Relaxed crystal structures

GaNbO3 (R-3), relaxed in r2SCAN+rVV10:
{"group": "R-3", "cell": {"a": 5.233, "c": 19.864}, "sites": [["Ga", "6c", 0, 0, 0.1174], ["Nb", "6c", 0, 0, 0.3432], ["O", "18f", 0.004, 0.3646, 0.9455]]}

AlNbO3 (R-3), relaxed in r2SCAN+rVV10:
{"group": "R-3", "cell": {"a": 4.882, "c": 14.693}, "sites": [["Al", "6c", 0, 0, 0.154], ["Nb", "6c", 0, 0, 0.3451], ["O", "18f", 0.0339, 0.3461, 0.9067]]}

GaTaO3 (R-3), relaxed in r2SCAN+rVV10:
{"group": "R-3", "cell": {"a": 5.234, "c": 19.958}, "sites": [["Ga", "6c", 0, 0, 0.1177], ["Ta", "6c", 0, 0, 0.329], ["O", "18f", -0.0034, 0.3624, 0.946]]}

InSbO3 (R-3), relaxed in r2SCAN+rVV10:
{"group": "R-3", "cell": {"a": 5.273, "c": 21.305}, "sites": [["In", "6c", 0, 0, 0.1203], ["Sb", "6c", 0, 0, 0.3331], ["O", "18f", -0.0009, 0.3681, 0.9485]]}
